Relaxed structures: Ni13In9 with Pb on 2 of 9 In sites

The cell and atoms relaxed within their starting symmetry. The learned potential PET-MAD chose the sites of any additives.

The crystal (In7Ni13Pb2), relaxed in r2SCAN:
{"group": "P-1", "cell": {"a": 6.718, "b": 6.736, "c": 8.434, "alpha": 107.66, "beta": 107.92, "gamma": 102.52}, "sites": [["In", "1e", 0.5, 0.5, 0], ["In", "2i", 0.173, 0.442, 0.1898], ["In", "2i", 0.1755, 0.4353, 0.6137], ["In", "2i", 0.294, 0.0432, 0.3353], ["Ni", "1a", 0, 0, 0], ["Ni", "1b", 0, 0, 0.5], ["Ni", "1h", 0.5, 0.5, 0.5], ["Ni", "2i", 0.056, 0.2953, 0.8382], ["Ni", "2i", 0.2552, 0.7526, 0.0202], ["Ni", "2i", 0.2616, 0.7585, 0.4972], ["Ni", "2i", 0.4568, 0.2243, 0.6777], ["Ni", "2i", 0.4587, 0.2293, 0.1646], ["Pb", "2i", 0.2495, 0.9788, 0.8097]]}
